Relaxed point defects in MgB2C2 (Pnnm)

Each is one defect in a periodic cell, named by the atoms that it adds and removes. Nearby atoms may have rearranged, and its site needn't be the most stable one. Unless it was free, the lattice is the bulk crystal's, which may come from another functional.

One interstitial C atom (B40C41Mg20, charge -1, atomic moments summing to 0.5 μB), loosely relaxed in r2SCAN:
101
Lattice="-9.233 0 -2.7656 4.6165 7.2033 -5.5313 4.6165 -7.2033 -5.5313" pbc="T T T"
C -1 -1.685 -12.463
C 1.063 1.052 -12.462
C 1.314 -2.078 -11.078
B -1.775 -1.706 -11.081
B 2.835 -1.683 -11.081
Mg -0.089 -0.051 -11.086
Mg 4.595 -0.01 -11.078
B 1.763 1.689 -11.12
C -1.352 1.975 -11.062
B 0.539 -1.97 -9.7
B 5.146 -1.96 -9.694
C -0.985 -1.588 -9.705
C 3.615 -1.599 -9.696
C 0.969 1.618 -9.715
C 5.591 1.556 -9.694
B -0.566 1.939 -9.694
B 4.073 1.947 -9.704
Mg -2.322 3.575 -9.698
Mg -2.39 -3.625 -9.641
B -2.855 -5.521 -8.257
C -1.297 -5.189 -8.305
C 1.317 -2.039 -8.312
C 5.925 -2.028 -8.309
C -3.285 -1.912 -8.316
B 2.846 -1.674 -8.31
B -1.768 -1.584 -8.331
Mg 0.034 0.007 -8.325
Mg 4.584 0.003 -8.317
B -2.87 1.642 -8.307
B 6.375 1.612 -8.305
B 1.751 1.674 -8.334
C -1.338 1.996 -8.308
C 3.282 2.031 -8.319
C -3.303 5.127 -8.316
C 1.316 5.197 -8.316
B -1.78 5.522 -8.316
C 0.996 -5.657 -6.934
B -0.523 -5.282 -6.933
B 4.06 -5.266 -6.929
B -5.157 -5.183 -6.923
C -3.715 -4.671 -6.94
Mg 2.292 -3.631 -6.924
Mg -2.043 -3.453 -6.934
B -4.057 -1.901 -6.929
B 0.547 -1.934 -6.929
B 5.16 -1.912 -6.924
C -5.604 -1.589 -6.929
C 3.62 -1.588 -6.928
C -0.972 -1.514 -6.931
C -3.646 1.588 -6.927
C 0.978 1.583 -6.936
C 5.582 1.571 -6.924
B -5.175 1.948 -6.921
B -0.556 1.931 -6.93
B 4.059 1.95 -6.933
Mg -2.311 3.578 -6.93
Mg 2.296 3.593 -6.945
B -4.082 5.193 -6.931
B 0.53 5.249 -6.932
B 5.155 5.223 -6.929
C -1.001 5.6 -6.933
C 3.622 5.577 -6.928
C -1.301 -5.189 -5.556
C 3.274 -5.23 -5.556
B 1.772 -5.603 -5.549
C 1.318 -2.029 -5.545
C -3.284 -1.907 -5.544
B -6.383 -1.674 -5.55
B 2.851 -1.672 -5.543
B -1.768 -1.575 -5.53
Mg -4.644 0.012 -5.542
Mg 0.022 0.006 -5.542
Mg 4.593 0.01 -5.547
B -2.862 1.648 -5.548
B 1.758 1.652 -5.548
C -5.952 2.014 -5.538
C -1.329 2.004 -5.546
C 3.281 2.021 -5.545
C 1.304 5.163 -5.549
B 2.839 5.488 -5.544
Mg 4.54 7.142 -5.547
Mg -2.368 -3.6 -4.209
Mg 2.282 -3.635 -4.166
B -4.071 -1.906 -4.169
B 0.541 -1.949 -4.161
C -5.615 -1.59 -4.164
C -0.983 -1.564 -4.155
C -3.634 1.584 -4.167
C 0.979 1.571 -4.159
B -5.164 1.947 -4.154
B -0.55 1.934 -4.164
Mg -2.323 3.578 -4.161
Mg 2.289 3.579 -4.153
C 1.319 -2.039 -2.783
B -1.768 -1.661 -2.78
Mg -4.644 0.001 -2.781
Mg 0.011 -0.01 -2.77
B -2.853 1.63 -2.785
B 1.751 1.654 -2.758
C -1.328 2.006 -2.785
C 0.971 1.595 -1.378

One interstitial Mg atom (B40C40Mg21, charge +1, atomic moments summing to 0.5 μB), loosely relaxed in r2SCAN:
101
Lattice="-9.233 0 -2.7656 4.6165 7.2033 -5.5313 4.6165 -7.2033 -5.5313" pbc="T T T"
C -0.946 -1.535 -12.454
C 1.346 -2.036 -11.067
B 2.876 -1.696 -11.063
B -1.716 -1.587 -11.08
Mg 0.071 0.006 -11.059
Mg 4.583 -0.039 -11.069
B 1.745 1.739 -11.073
C -1.369 1.949 -11.049
Mg -2.049 -3.525 -9.709
B 0.582 -1.935 -9.682
B 5.199 -1.942 -9.686
C 3.656 -1.63 -9.675
C -0.938 -1.527 -9.684
C 5.571 1.517 -9.681
C 0.976 1.62 -9.693
B -0.566 1.932 -9.679
B 4.051 1.926 -9.682
Mg -2.324 3.566 -9.668
B -2.851 -5.415 -8.302
C -1.301 -5.193 -8.3
Mg -4.609 -3.607 -8.301
C -3.222 -1.975 -8.306
C 1.345 -2.04 -8.301
C 6.002 -1.959 -8.315
B 2.888 -1.749 -8.295
B -1.711 -1.585 -8.303
Mg 0.051 0.029 -8.296
Mg 4.561 -0.016 -8.307
B -2.865 1.609 -8.298
B 6.35 1.577 -8.285
B 1.755 1.686 -8.304
C -1.34 2.004 -8.299
C 3.286 2.027 -8.299
C -3.273 5.175 -8.303
C 1.349 5.191 -8.296
B -1.742 5.517 -8.303
B 4.012 -5.313 -6.956
Mg 2.078 -3.701 -6.952
B 5.246 -1.906 -6.958
C 0.968 -5.692 -6.915
C -3.666 -5.468 -6.925
C 5.578 -5.453 -6.903
B -5.232 -5.307 -6.877
B -0.548 -5.3 -6.917
Mg -2.062 -3.512 -6.881
B -3.996 -1.9 -6.881
B 0.564 -1.913 -6.916
C -5.562 -1.761 -6.929
C 3.68 -1.745 -6.91
C -0.952 -1.521 -6.917
C -3.641 1.542 -6.92
C 5.578 1.524 -6.911
C 0.982 1.603 -6.919
B -5.161 1.932 -6.916
B -0.552 1.95 -6.918
B 4.061 1.928 -6.914
Mg -2.321 3.573 -6.915
Mg 2.338 3.621 -6.918
B 0.569 5.244 -6.914
B -4.046 5.265 -6.921
B 5.176 5.262 -6.919
C -0.965 5.591 -6.916
C 3.655 5.651 -6.916
B 1.728 -5.629 -5.53
C -1.328 -5.174 -5.532
C 3.239 -5.239 -5.53
C -3.245 -1.95 -5.52
C 1.319 -2.02 -5.535
B -6.351 -1.75 -5.54
B 2.869 -1.798 -5.53
B -1.735 -1.58 -5.519
Mg -4.611 -0.023 -5.53
Mg 0.019 0.03 -5.532
Mg 4.557 -0.015 -5.518
B -2.857 1.61 -5.541
B 1.757 1.676 -5.532
C -5.938 2.029 -5.535
C -1.334 2.002 -5.537
C 3.289 2.018 -5.531
C 1.357 5.189 -5.533
B 2.882 5.584 -5.536
C -5.582 -1.63 -4.16
C -3.635 1.531 -4.16
B -5.149 1.908 -4.155
B -0.557 1.933 -4.156
Mg -2.324 3.55 -4.163
Mg 2.34 3.627 -4.165
Mg 2.066 -3.688 -4.125
Mg -2.276 -3.56 -4.141
B -4.041 -1.943 -4.146
B 0.549 -1.917 -4.149
C -0.965 -1.54 -4.144
C 0.984 1.62 -4.142
C 1.337 -2.04 -2.768
B -1.744 -1.62 -2.764
Mg -9.158 0.004 -2.786
Mg -4.618 -0.04 -2.771
Mg 0.011 0.013 -2.773
B -2.867 1.57 -2.784
B 1.75 1.74 -2.761
C -1.358 1.94 -2.784

One interstitial B atom (B41C40Mg20, charge +3), loosely relaxed in r2SCAN:
101
Lattice="-9.233 0 -2.7656 4.6165 7.2033 -5.5313 4.6165 -7.2033 -5.5313" pbc="T T T"
C -1.031 -1.505 -12.441
C 1.285 -1.97 -11.058
B -1.827 -1.646 -11.075
B 2.829 -1.626 -11.063
Mg 4.665 -0.046 -11.052
B 1.802 1.731 -11.068
C -1.303 2.059 -11.067
Mg -0.045 0.016 -11.039
Mg -2.007 -3.605 -9.746
B 5.13 -1.981 -9.683
B 0.519 -1.919 -9.675
C -1.055 -1.6 -9.672
C 3.609 -1.575 -9.679
C 1.008 1.589 -9.71
C 5.648 1.599 -9.686
B 4.101 1.926 -9.681
B -0.518 1.985 -9.687
Mg -2.323 3.632 -9.661
Mg 2.322 3.608 -9.645
B -2.736 -5.579 -8.297
C -1.23 -5.301 -8.298
B -3.977 -4.233 -8.313
C -3.479 -2.631 -8.301
C 5.906 -2.094 -8.298
C 1.289 -1.981 -8.302
B -1.747 -1.795 -8.299
B 2.83 -1.623 -8.307
Mg -0.044 0.041 -8.294
Mg 4.665 -0.03 -8.287
B -2.822 1.634 -8.306
B 1.794 1.633 -8.309
B 6.408 1.665 -8.297
C -1.297 2.046 -8.307
C 3.32 2.015 -8.308
C 1.298 5.147 -8.298
C -3.328 5.235 -8.294
B -1.786 5.571 -8.294
C -3.607 -5.429 -6.971
Mg 2.202 -3.564 -6.95
B 5.079 -2.113 -6.953
C 1.056 -5.634 -6.905
C 5.631 -5.417 -6.86
B -0.481 -5.344 -6.91
B -5.163 -5.179 -6.898
B 4.075 -5.172 -6.934
Mg -2.027 -3.606 -6.851
B -4.157 -2.124 -6.882
B 0.507 -1.91 -6.93
C -5.625 -1.597 -6.928
C -1.06 -1.598 -6.926
C 3.609 -1.592 -6.91
C -3.593 1.538 -6.923
C 1.012 1.569 -6.918
C 5.63 1.561 -6.923
B -5.118 1.937 -6.913
B -0.512 1.981 -6.92
B 4.103 1.957 -6.928
Mg -2.319 3.618 -6.921
Mg 2.306 3.599 -6.918
B 0.515 5.222 -6.912
B -4.106 5.305 -6.908
B 5.128 5.31 -6.915
C -1.007 5.618 -6.913
C 3.593 5.7 -6.919
Mg -4.525 -0.066 -5.556
B 1.769 -5.482 -5.528
C -1.277 -5.224 -5.535
C 3.358 -5.047 -5.532
C -3.329 -2.114 -5.535
C 1.269 -1.989 -5.542
B -1.829 -1.652 -5.523
B 2.811 -1.666 -5.537
B -6.406 -1.623 -5.528
Mg -0.024 0.047 -5.534
Mg 4.474 0.058 -5.537
B -2.802 1.638 -5.54
B 1.796 1.648 -5.528
C -5.887 1.994 -5.53
C 3.324 2.034 -5.534
C -1.287 2.061 -5.533
C 1.299 5.161 -5.532
B 2.81 5.593 -5.537
Mg 4.584 7.187 -5.535
B 0.495 -1.894 -4.153
C -5.626 -1.589 -4.152
C -1.037 -1.522 -4.159
C -3.563 1.529 -4.155
B -5.085 1.853 -4.156
Mg -2.306 3.626 -4.172
Mg 2.325 3.616 -4.189
Mg 2.189 -3.552 -4.117
B -4.111 -2.002 -4.146
C 1.016 1.61 -4.124
B -0.506 2.003 -4.15
C 1.286 -1.964 -2.77
B -1.809 -1.619 -2.766
Mg -4.554 -0.066 -2.774
Mg -0.057 0.028 -2.795
B -2.804 1.642 -2.771
B 1.81 1.745 -2.766
C -1.294 2.074 -2.767

One interstitial B atom (B41C40Mg20, charge +2, atomic moments summing to 0.6 μB), loosely relaxed in r2SCAN:
101
Lattice="-9.233 0 -2.7656 4.6165 7.2033 -5.5313 4.6165 -7.2033 -5.5313" pbc="T T T"
C -1.015 -1.494 -12.445
C 1.291 -1.965 -11.061
B -1.806 -1.629 -11.076
B 2.837 -1.649 -11.062
Mg 4.632 -0.057 -11.052
Mg -0.06 0.053 -11.051
B 1.771 1.772 -11.083
C -1.334 2.066 -11.071
Mg -1.938 -3.591 -9.738
Mg 2.28 -3.595 -9.692
B 5.147 -1.986 -9.683
B 0.535 -1.894 -9.675
C -1.031 -1.562 -9.677
C 3.621 -1.607 -9.679
C 5.598 1.546 -9.676
C 0.983 1.621 -9.717
B 4.073 1.905 -9.678
B -0.546 2.004 -9.692
Mg -2.349 3.624 -9.672
Mg 2.337 3.618 -9.651
B -2.743 -5.517 -8.303
C -1.22 -5.311 -8.305
B -3.776 -4.14 -8.295
C -3.357 -2.547 -8.3
C 5.93 -2.083 -8.3
C 1.303 -1.987 -8.297
B -1.748 -1.774 -8.3
B 2.849 -1.664 -8.301
Mg 4.653 -0.046 -8.289
Mg -0.057 0.051 -8.299
B -2.842 1.628 -8.305
B 1.77 1.649 -8.313
B 6.383 1.641 -8.301
C -1.32 2.049 -8.305
C 3.295 2.014 -8.304
C 1.311 5.149 -8.297
C -3.319 5.246 -8.299
B -1.775 5.557 -8.298
C -3.637 -5.349 -6.982
B 5.12 -2.115 -6.954
C 1.023 -5.692 -6.91
B -0.492 -5.369 -6.922
C 5.602 -5.358 -6.854
B -5.205 -5.155 -6.931
B 4.038 -5.155 -6.9
Mg -1.947 -3.589 -6.856
Mg 2.176 -3.618 -6.925
B -4.118 -2.121 -6.882
B 0.525 -1.894 -6.925
C -5.603 -1.645 -6.929
C -1.035 -1.562 -6.922
C 3.632 -1.642 -6.907
C -3.607 1.529 -6.922
C 5.608 1.544 -6.918
C 0.993 1.582 -6.918
B -5.134 1.92 -6.912
B 4.082 1.941 -6.925
B -0.529 1.987 -6.92
Mg -2.334 3.616 -6.921
Mg 2.315 3.603 -6.918
B 0.526 5.217 -6.912
B -4.095 5.327 -6.915
B 5.138 5.331 -6.918
C -0.998 5.594 -6.913
C 3.604 5.705 -6.918
Mg -4.531 -0.077 -5.554
Mg 4.583 -7.156 -5.536
B 1.752 -5.593 -5.524
C -1.3 -5.227 -5.54
C 3.243 -5.181 -5.53
C -3.305 -2.09 -5.534
C 1.286 -1.984 -5.538
B -6.389 -1.654 -5.534
B 2.836 -1.707 -5.536
B -1.807 -1.636 -5.522
Mg 4.48 0.027 -5.537
Mg -0.025 0.053 -5.532
B -2.814 1.631 -5.541
B 1.776 1.66 -5.524
C -5.9 1.985 -5.529
C 3.308 2.022 -5.53
C -1.303 2.063 -5.534
C 1.313 5.163 -5.533
B 2.824 5.601 -5.537
B 0.512 -1.881 -4.151
C -5.611 -1.612 -4.154
C -1.02 -1.519 -4.154
C -3.569 1.511 -4.16
B -5.09 1.833 -4.154
Mg 2.339 3.624 -4.184
Mg 2.161 -3.604 -4.14
B -4.092 -2.002 -4.148
C 0.997 1.633 -4.119
B -0.528 2.015 -4.144
C 1.299 -1.962 -2.772
B -1.795 -1.617 -2.766
Mg -4.561 -0.072 -2.773
Mg -0.069 0.056 -2.786
B -2.818 1.611 -2.767
B 1.784 1.777 -2.753
C -1.315 2.073 -2.761

C in place of one Mg atom (B40C41Mg19, charge +2), loosely relaxed in r2SCAN:
100
Lattice="-9.233 0 -2.7656 4.6165 7.2033 -5.5313 4.6165 -7.2033 -5.5313" pbc="T T T"
C -0.938 -1.667 -12.416
Mg 0.008 0.001 -11.241
C 1.366 -2.018 -11.07
B -1.726 -1.701 -11.053
B 2.891 -1.662 -11.056
C -1.352 2.004 -11.06
Mg 4.586 0.039 -11.033
B 1.727 1.709 -11.05
Mg 2.306 -3.58 -9.677
Mg -2.171 -3.534 -9.657
B 0.578 -1.936 -9.691
B 5.203 -1.932 -9.664
C -0.953 -1.609 -9.678
C 3.673 -1.593 -9.677
C 0.961 1.604 -9.676
C 5.57 1.592 -9.665
B -0.57 1.923 -9.681
B 4.049 1.964 -9.668
Mg -2.288 3.55 -9.667
Mg 0.003 -0.001 -8.373
C -1.4 -5.246 -8.305
C -3.272 -2.038 -8.292
C 1.35 -2.003 -8.301
C 5.969 -2.044 -8.287
B -1.745 -1.658 -8.291
B 2.882 -1.655 -8.292
Mg 4.619 0.003 -8.282
B -2.888 1.645 -8.287
B 1.738 1.667 -8.303
B 6.356 1.652 -8.288
C -1.355 1.985 -8.289
C 3.264 2.059 -8.282
C -3.232 5.102 -8.285
C 1.402 5.258 -8.253
B -1.707 5.497 -8.285
B -2.889 -5.667 -8.181
C 0.936 -5.579 -6.91
C -3.676 -5.532 -6.882
B -5.2 -5.256 -6.919
B 3.889 -5.33 -6.875
B -0.594 -5.249 -6.898
Mg -2.362 -3.62 -6.906
Mg 2.292 -3.56 -6.908
B -4.053 -1.957 -6.909
B 5.181 -1.966 -6.91
B 0.565 -1.937 -6.924
C -5.579 -1.596 -6.907
C -0.963 -1.581 -6.92
C 3.656 -1.585 -6.907
C -3.675 1.584 -6.892
C 0.96 1.596 -6.907
C 5.57 1.583 -6.902
B -5.205 1.921 -6.907
B -0.576 1.939 -6.918
B 4.049 1.967 -6.906
Mg 2.156 3.535 -6.898
Mg -2.311 3.58 -6.903
B -4.031 5.253 -6.918
B 0.591 5.332 -6.888
B 5.337 5.32 -6.872
C -0.938 5.613 -6.904
C 3.788 6.127 -6.804
Mg -0.008 -0.001 -5.651
B 1.708 -5.498 -5.521
C -1.351 -5.163 -5.515
C 3.235 -5.106 -5.521
C -3.262 -2.009 -5.521
C 1.341 -2.007 -5.531
B -6.33 -1.679 -5.519
B -1.748 -1.656 -5.547
B 2.872 -1.656 -5.526
Mg -4.574 -0.035 -5.529
Mg 4.621 -0.015 -5.537
B -2.889 1.661 -5.518
B 1.75 1.653 -5.531
C -6.011 1.944 -5.486
C -1.356 2.016 -5.524
C 3.262 2.023 -5.517
C 1.403 5.254 -5.537
B 2.893 5.673 -5.418
B 0.578 -1.954 -4.16
C -0.952 -1.569 -4.158
C 0.947 1.566 -4.153
B -0.585 1.944 -4.152
Mg -2.266 -3.583 -4.136
Mg 2.31 -3.602 -4.136
B -4.022 -1.938 -4.141
C -5.552 -1.621 -4.131
C -3.67 1.594 -4.135
B -5.202 1.882 -4.128
Mg 2.336 3.618 -4.136
Mg 0.045 -0.027 -3.079
C 1.35 -2.008 -2.761
B -1.759 -1.503 -2.82
B 1.763 1.515 -2.824
B -2.907 1.678 -2.753
C -1.355 1.999 -2.76
Mg -4.649 0.009 -2.745
C 0.848 1.08 -1.266
C -0.015 0.025 -1.035

C in place of one Mg atom (B40C41Mg19, charge -2, atomic moments summing to 1.1 μB), loosely relaxed in r2SCAN:
100
Lattice="-9.233 0 -2.7656 4.6165 7.2033 -5.5313 4.6165 -7.2033 -5.5313" pbc="T T T"
Mg 0.126 0.095 -11.266
C 1.351 -2.012 -11.093
B -1.787 -1.645 -11.111
B 2.862 -1.617 -11.086
Mg 4.681 0.022 -11.08
B 1.775 1.76 -11.095
C -1.315 2.099 -11.08
Mg -2.286 -3.589 -9.722
B 0.543 -1.926 -9.716
B 5.138 -1.937 -9.702
C -0.973 -1.573 -9.727
C 3.627 -1.542 -9.7
C 7.911 -0.83 -9.735
C 1 1.631 -9.707
C 5.624 1.609 -9.691
B -0.535 1.966 -9.713
B 4.095 1.963 -9.697
Mg -2.284 3.608 -9.702
Mg 0.002 0.018 -8.361
B -2.88 -5.492 -8.306
C -1.314 -5.178 -8.313
C -3.287 -1.982 -8.324
C 1.324 -1.987 -8.321
C 5.905 -2.034 -8.318
B -1.755 -1.632 -8.337
B 2.849 -1.615 -8.319
Mg -4.595 0.006 -8.319
Mg 4.659 0.013 -8.321
B -2.839 1.657 -8.31
B 1.777 1.66 -8.32
B 6.405 1.687 -8.312
C -1.304 1.997 -8.314
C 3.308 2.013 -8.311
C -3.233 5.064 -8.316
C 1.329 5.19 -8.313
B -1.756 5.55 -8.322
B -5.155 -5.163 -6.955
B -3.979 5.055 -6.96
C 1.006 -5.609 -6.928
C -3.621 -5.433 -6.926
B -0.527 -5.236 -6.932
B 4.08 -5.187 -6.893
Mg -2.292 -3.571 -6.946
Mg 2.318 -3.559 -6.927
B -4.062 -1.915 -6.937
B 0.548 -1.902 -6.931
B 5.151 -1.93 -6.939
C -0.98 -1.559 -6.939
C -5.593 -1.548 -6.933
C 3.626 -1.547 -6.935
C -3.618 1.588 -6.931
C 0.999 1.559 -6.934
C 5.619 1.581 -6.928
B -5.159 1.921 -6.926
B -0.525 1.91 -6.929
B 4.081 1.924 -6.927
Mg -2.154 3.592 -6.94
Mg 2.356 3.606 -6.904
C -5.516 4.998 -6.945
B 5.173 5.225 -6.896
B 0.544 5.26 -6.933
C 3.647 5.512 -6.921
C -0.979 5.646 -6.935
C -3.283 -1.982 -5.552
B -2.844 1.666 -5.55
C 1.294 5.158 -5.553
B 2.842 5.552 -5.561
B 1.801 -5.486 -5.544
C -1.294 -5.145 -5.545
C 3.287 -5.01 -5.547
C 1.328 -1.953 -5.544
B -6.371 -1.622 -5.547
B -1.754 -1.637 -5.544
B 2.856 -1.609 -5.548
Mg -4.608 0.018 -5.543
Mg -0.002 0.003 -5.495
B 1.774 1.612 -5.55
C -5.932 1.972 -5.545
C -1.308 2.01 -5.542
C 3.299 1.957 -5.545
Mg -2.292 -3.58 -4.157
Mg 2.314 -3.552 -4.167
B -4.057 -1.915 -4.163
C -0.974 -1.588 -4.154
C -5.586 -1.548 -4.17
C -3.615 1.602 -4.166
C 0.986 1.57 -4.152
B -5.155 1.942 -4.163
Mg 2.182 3.505 -4.166
Mg -2.302 3.615 -4.162
B 0.557 -1.899 -4.146
B -0.537 1.938 -4.146
C 1.337 -1.985 -2.767
B -1.74 -1.69 -2.763
Mg -4.622 0.022 -2.778
B -2.839 1.674 -2.78
B 1.759 1.666 -2.752
C -1.317 2.049 -2.771
Mg -0.005 0.019 -2.52
C 0.987 1.706 -1.386

C in place of one Mg atom (B40C41Mg19, charge -4), loosely relaxed in r2SCAN:
100
Lattice="-9.233 0 -2.7656 4.6165 7.2033 -5.5313 4.6165 -7.2033 -5.5313" pbc="T T T"
C 1.045 0.994 -12.523
Mg -0.065 -0.066 -11.156
B 1.69 1.725 -11.21
C 1.33 -2.084 -11.106
B -1.752 -1.724 -11.112
B 2.849 -1.698 -11.107
Mg 4.576 -0.005 -11.111
C -1.358 1.905 -11.096
Mg -2.405 -3.642 -9.665
B 0.552 -1.961 -9.726
B 5.166 -1.945 -9.725
C -0.97 -1.607 -9.729
C 3.629 -1.607 -9.723
C 5.577 1.525 -9.726
C 0.941 1.606 -9.735
B -0.584 1.892 -9.716
B 4.051 1.914 -9.743
Mg -2.319 3.532 -9.736
Mg 4.58 -0.002 -8.35
B 1.721 1.663 -8.364
C -3.282 5.095 -8.351
B -2.932 -5.427 -8.263
C -1.316 -5.178 -8.335
C 1.328 -2.01 -8.333
C 5.941 -1.997 -8.337
C -3.275 -1.893 -8.34
B 2.857 -1.676 -8.338
B -1.753 -1.601 -8.348
Mg 0.032 -0.001 -8.311
B -2.895 1.62 -8.335
B 6.367 1.578 -8.341
C -1.367 1.954 -8.33
C 3.263 1.993 -8.347
C 1.336 5.213 -8.343
B -1.767 5.494 -8.343
C 0.98 -5.68 -6.964
B -0.542 -5.299 -6.964
B -5.138 -5.232 -6.973
B 4.037 -5.235 -6.997
Mg -2.048 -3.493 -6.955
B -4.046 -1.898 -6.95
B 5.176 -1.897 -6.952
C -5.597 -1.603 -6.958
C 3.633 -1.591 -6.958
C 5.567 1.546 -6.958
C -3.67 1.571 -6.957
C 0.949 1.595 -6.956
B 4.037 1.915 -6.964
Mg -2.319 3.553 -6.959
Mg 2.307 3.586 -6.98
B -4.067 5.185 -6.971
B 5.173 5.156 -6.985
B 0.551 5.257 -6.96
C 3.649 5.444 -6.955
C -5.594 5.471 -6.963
C -0.988 5.578 -6.958
C -3.706 -4.675 -6.947
Mg 2.273 -3.643 -6.95
B 0.562 -1.924 -6.939
C -0.958 -1.549 -6.946
B -5.204 1.919 -6.948
B -0.584 1.896 -6.943
B 1.767 -5.63 -5.583
C -1.312 -5.207 -5.587
C 3.257 -5.249 -5.6
C 1.337 -2.036 -5.562
C -3.278 -1.895 -5.569
B -6.386 -1.728 -5.575
B 2.864 -1.687 -5.571
Mg -4.686 0.002 -5.563
Mg 4.572 0.003 -5.57
B -2.889 1.63 -5.575
B 1.714 1.684 -5.564
C -5.978 1.983 -5.572
C -1.362 1.979 -5.569
C 3.26 1.987 -5.579
C 1.32 5.182 -5.576
B 2.879 5.446 -5.582
B -1.743 -1.641 -5.541
Mg 0.008 -0.015 -5.324
Mg -2.379 -3.635 -4.261
Mg 2.327 -3.68 -4.199
B 0.558 -2.008 -4.159
B -4.056 -1.903 -4.192
C -0.965 -1.709 -4.181
C -5.606 -1.613 -4.189
C -3.658 1.57 -4.2
C 0.947 1.681 -4.187
B -5.196 1.924 -4.18
B -0.579 1.957 -4.168
Mg -2.342 3.569 -4.188
Mg 2.276 3.562 -4.176
C 1.351 -2.17 -2.814
B -1.714 -1.701 -2.806
Mg -4.645 0.001 -2.813
B -2.863 1.642 -2.819
B 1.682 1.669 -2.784
C -1.375 2.101 -2.823
C 0.935 1.721 -1.425
Mg 0.035 -0.036 -0.3

C in place of one Mg atom (B40C41Mg19, charge +1, atomic moments summing to 0.6 μB), loosely relaxed in r2SCAN:
100
Lattice="-9.233 0 -2.7656 4.6165 7.2033 -5.5313 4.6165 -7.2033 -5.5313" pbc="T T T"
C -0.94 -1.674 -12.418
Mg 0.004 0.004 -11.264
C 1.366 -2.022 -11.071
B -1.722 -1.702 -11.06
B 2.894 -1.665 -11.06
C -1.355 2.016 -11.065
Mg 4.598 0.034 -11.039
B 1.721 1.711 -11.05
Mg 2.308 -3.586 -9.676
Mg -2.177 -3.545 -9.661
B 0.583 -1.936 -9.691
B 5.208 -1.939 -9.669
C -0.949 -1.614 -9.683
C 3.674 -1.593 -9.681
C 0.955 1.612 -9.676
C 5.57 1.597 -9.67
B -0.577 1.926 -9.684
B 4.045 1.96 -9.67
Mg -2.301 3.561 -9.671
Mg 0.002 -0.001 -8.371
C -1.398 -5.237 -8.303
C -3.265 -2.034 -8.294
C 1.358 -2.003 -8.301
C 5.967 -2.044 -8.285
B -1.734 -1.663 -8.296
B 2.889 -1.652 -8.296
Mg 4.626 0 -8.286
B -2.893 1.647 -8.287
B 1.732 1.672 -8.303
B 6.352 1.662 -8.292
C -1.359 1.983 -8.292
C 3.263 2.053 -8.285
C -3.232 5.102 -8.287
C 1.41 5.252 -8.256
B -1.706 5.494 -8.289
B -2.911 -5.664 -8.213
C 0.939 -5.587 -6.912
C -3.672 -5.53 -6.885
B 3.918 -5.331 -6.874
B -5.198 -5.249 -6.923
B -0.597 -5.249 -6.903
Mg -2.362 -3.626 -6.91
Mg 2.306 -3.567 -6.911
B -4.046 -1.952 -6.912
B 5.184 -1.961 -6.908
B 0.57 -1.934 -6.924
C -5.574 -1.595 -6.904
C -0.96 -1.583 -6.921
C 3.656 -1.583 -6.907
C -3.678 1.586 -6.896
C 0.953 1.595 -6.913
C 5.567 1.583 -6.906
B -5.215 1.921 -6.9
B -0.582 1.935 -6.918
B 4.043 1.959 -6.905
Mg 2.164 3.54 -6.897
Mg -2.307 3.581 -6.906
B -4.031 5.251 -6.923
B 0.6 5.326 -6.893
B 5.318 5.33 -6.87
C -0.935 5.61 -6.907
C 3.743 6.093 -6.82
Mg -0.002 -0.003 -5.626
B 1.716 -5.499 -5.526
C -1.351 -5.166 -5.517
C 3.239 -5.098 -5.525
C -3.259 -2.006 -5.525
C 1.347 -2.001 -5.533
B -6.333 -1.67 -5.517
B -1.738 -1.654 -5.543
B 2.879 -1.657 -5.523
Mg -4.579 -0.031 -5.528
Mg 4.616 -0.01 -5.534
B -2.895 1.664 -5.519
B 1.74 1.653 -5.531
C -6.023 1.942 -5.494
C -1.359 2.018 -5.525
C 3.259 2.018 -5.519
C 1.4 5.238 -5.534
B 2.912 5.659 -5.448
B 0.581 -1.927 -4.158
C -0.953 -1.551 -4.158
C 0.948 1.55 -4.159
B -0.584 1.93 -4.153
Mg -2.254 -3.569 -4.134
Mg 2.301 -3.595 -4.14
B -4.008 -1.937 -4.136
C -5.547 -1.617 -4.134
C -3.675 1.593 -4.137
B -5.214 1.88 -4.132
Mg 2.326 3.608 -4.135
Mg 0.005 -0.004 -3.013
C 1.348 -1.99 -2.758
B -1.727 -1.492 -2.787
B 1.726 1.495 -2.79
B -2.904 1.671 -2.755
C -1.353 1.99 -2.76
Mg -4.648 0.008 -2.748
C 0.878 1.105 -1.287
C 0.002 -0.001 -0.923
